Relaxed structures: PtSeTe on WTe2

In the stack, the two sheets are strained by up to about 3% to share a cell.

The stack (Pt13Se13Te45W16), relaxed in r2SCAN+rVV10:
87
Lattice="13.9942 0 0 -6.9971 12.1193 0 0 0 24.1425" pbc="T T F"
Te -0.001 2.021 6.98
Te 3.499 2.021 6.981
Te 6.997 2.02 6.983
Te 10.495 2.02 6.982
Te 5.248 5.049 6.983
Te 8.747 5.049 6.983
Te -1.749 5.05 6.983
Te 1.749 5.05 6.983
Te -3.497 8.079 6.981
Te 0 8.079 6.983
Te 3.498 8.078 6.981
Te 6.998 8.078 6.979
Te -5.247 11.11 6.978
Te -1.748 11.11 6.982
Te 1.748 11.109 6.982
Te 5.247 11.109 6.978
W 3.499 0.003 8.796
W 6.998 0 8.801
W 13.992 0 8.791
W 1.746 3.031 8.798
W 5.247 3.03 8.802
W 8.746 3.03 8.802
W 12.242 3.03 8.799
W -3.497 6.061 8.8
W -0.001 6.06 8.802
W 3.499 6.058 8.801
W 6.999 6.058 8.799
W -5.245 9.091 8.793
W -1.747 9.092 8.8
W 1.75 9.087 8.8
W 5.249 9.086 8.794
W 3.497 12.117 8.797
Te -0.008 2.017 10.61
Te 3.491 2.023 10.616
Te 6.996 2.02 10.624
Te 10.494 2.014 10.618
Te -1.751 5.05 10.622
Te 1.746 5.049 10.622
Te 5.251 5.05 10.621
Te 8.75 5.052 10.621
Te -3.495 8.087 10.615
Te 0.001 8.08 10.624
Te 3.504 8.075 10.617
Te 7.005 8.082 10.608
Te -5.25 11.114 10.602
Te -1.751 11.115 10.618
Te 1.751 11.104 10.62
Te 5.249 11.102 10.604
Te 8.382 0.485 14.439
Te 4.623 1.411 14.441
Te 0.856 2.349 14.445
Te 11.075 3.281 14.44
Te 7.305 4.208 14.438
Te 3.54 5.143 14.438
Te -0.227 6.075 14.436
Te -3.999 6.998 14.442
Te 6.223 7.936 14.448
Te 2.457 8.875 14.44
Te -1.304 9.799 14.44
Te -5.07 10.73 14.452
Te 5.152 11.675 14.451
Pt 0.311 0.172 15.832
Pt 10.535 1.105 15.832
Pt 6.77 2.035 15.831
Pt 3.004 2.966 15.83
Pt -0.766 3.901 15.828
Pt 9.459 4.83 15.832
Pt 5.692 5.761 15.83
Pt 1.924 6.696 15.828
Pt -1.843 7.627 15.828
Pt 8.383 8.558 15.832
Pt 4.613 9.492 15.83
Pt 0.848 10.426 15.83
Pt -2.918 11.356 15.832
Se 2.464 0.793 17.119
Se 12.689 1.725 17.118
Se 8.921 2.655 17.121
Se 5.156 3.588 17.12
Se 1.388 4.521 17.118
Se -2.381 5.451 17.119
Se 7.845 6.382 17.12
Se 4.078 7.318 17.118
Se 0.309 8.25 17.118
Se -3.458 9.18 17.119
Se 6.768 10.114 17.118
Se 2.999 11.048 17.119
Se -0.767 11.98 17.12
